Relaxed structures: Ti2SnN

One point defect at a time was put into Ti2SnN: N vacancy; Ti vacancy. The perfect cell has 32 atoms. Its lattice was held, and the atoms relaxed.

A neutral N vacancy in Ti2SnN (P63/mmc), 32-atom cell, relaxed in r2SCAN:
{"group": "P-3m1", "cell": {"a": 6.312, "c": 13.412}, "sites": [["N", "1b", 0, 0, 0.5], ["N", "3e", 0, 0.5, 0], ["N", "3f", 0, 0.5, 0.5], ["Sn", "2d", "1/3", "2/3", 0.7508], ["Sn", "6i", 0.1666, 0.3333, 0.2506], ["Ti", "2d", "1/3", "2/3", 0.08], ["Ti", "2d", "1/3", "2/3", 0.4231], ["Ti", "6i", 0.1666, 0.3332, 0.5791], ["Ti", "6i", 0.1693, 0.3387, 0.9202]]}

A neutral N vacancy in Ti2SnN (P63/mmc), 32-atom cell, relaxed in PBEsol:
{"group": "P-3m1", "cell": {"a": 6.261, "c": 13.332}, "sites": [["N", "1b", 0, 0, 0.5], ["N", "3e", 0, 0.5, 0], ["N", "3f", 0, 0.5, 0.5], ["Sn", "2d", "1/3", "2/3", 0.7502], ["Sn", "6i", 0.1665, 0.333, 0.2504], ["Ti", "2d", "1/3", "2/3", 0.0799], ["Ti", "2d", "1/3", "2/3", 0.4229], ["Ti", "6i", 0.1666, 0.3332, 0.579], ["Ti", "6i", 0.1703, 0.3406, 0.9199]]}

A neutral N vacancy in Ti2SnN (P63/mmc), 32-atom cell, relaxed in r2SCAN+SOC:
{"group": "P-3m1", "cell": {"a": 6.313, "c": 13.408}, "sites": [["N", "1b", 0, 0, 0.5], ["N", "3e", 0, 0.5, 0], ["N", "3f", 0, 0.5, 0.5], ["Sn", "2d", "1/3", "2/3", 0.7508], ["Sn", "6i", 0.1666, 0.3333, 0.2506], ["Ti", "2d", "1/3", "2/3", 0.08], ["Ti", "2d", "1/3", "2/3", 0.4231], ["Ti", "6i", 0.1666, 0.3332, 0.5791], ["Ti", "6i", 0.1694, 0.3388, 0.9202]]}

A neutral Ti vacancy in Ti2SnN (P63/mmc), 32-atom cell, relaxed in r2SCAN:
{"group": "P3m1", "cell": {"a": 6.312, "c": 13.412}, "sites": [["N", "1b", "1/3", "2/3", 0.0011], ["N", "1b", "1/3", "2/3", 0.5045], ["N", "3d", 0.3339, 0.1669, 0.9998], ["N", "3d", 0.3479, 0.174, 0.4973], ["Sn", "1a", 0, 0, 0.251], ["Sn", "1c", "2/3", "1/3", 0.7491], ["Sn", "3d", 0.0041, 0.5021, 0.2504], ["Sn", "3d", 0.1643, 0.3286, 0.7482], ["Ti", "1a", 0, 0, 0.9206], ["Ti", "1c", "2/3", "1/3", 0.0793], ["Ti", "1c", "2/3", "1/3", 0.4133], ["Ti", "3d", 0.0017, 0.5008, 0.9227], ["Ti", "3d", 0.1618, 0.3235, 0.4262], ["Ti", "3d", 0.1661, 0.3322, 0.0785], ["Ti", "3d", 0.5027, 0.0055, 0.5779]]}

A neutral Ti vacancy in Ti2SnN (P63/mmc), 32-atom cell, relaxed in PBEsol:
{"group": "P3m1", "cell": {"a": 6.261, "c": 13.332}, "sites": [["N", "1b", "1/3", "2/3", 0.001], ["N", "1b", "1/3", "2/3", 0.5042], ["N", "3d", 0.3337, 0.1668, 0.9998], ["N", "3d", 0.3453, 0.1726, 0.498], ["Sn", "1a", 0, 0, 0.251], ["Sn", "1c", "2/3", "1/3", 0.7492], ["Sn", "3d", 0.0036, 0.5018, 0.2504], ["Sn", "3d", 0.1643, 0.3286, 0.7478], ["Ti", "1a", 0, 0, 0.9206], ["Ti", "1c", "2/3", "1/3", 0.0793], ["Ti", "1c", "2/3", "1/3", 0.414], ["Ti", "3d", 0.0015, 0.5007, 0.9224], ["Ti", "3d", 0.1623, 0.3247, 0.426], ["Ti", "3d", 0.1662, 0.3325, 0.0787], ["Ti", "3d", 0.5028, 0.0055, 0.5777]]}

A neutral Ti vacancy in Ti2SnN (P63/mmc), 32-atom cell, relaxed in r2SCAN+SOC:
{"group": "P3m1", "cell": {"a": 6.313, "c": 13.408}, "sites": [["N", "1b", "1/3", "2/3", 0.0011], ["N", "1b", "1/3", "2/3", 0.5045], ["N", "3d", 0.3339, 0.1669, 0.9998], ["N", "3d", 0.3479, 0.1739, 0.4973], ["Sn", "1a", 0, 0, 0.251], ["Sn", "1c", "2/3", "1/3", 0.749], ["Sn", "3d", 0.0042, 0.5021, 0.2504], ["Sn", "3d", 0.1643, 0.3285, 0.7482], ["Ti", "1a", 0, 0, 0.9205], ["Ti", "1c", "2/3", "1/3", 0.0794], ["Ti", "1c", "2/3", "1/3", 0.4133], ["Ti", "3d", 0.0017, 0.5008, 0.9226], ["Ti", "3d", 0.1617, 0.3234, 0.4262], ["Ti", "3d", 0.1661, 0.3323, 0.0785], ["Ti", "3d", 0.5027, 0.0054, 0.5779]]}
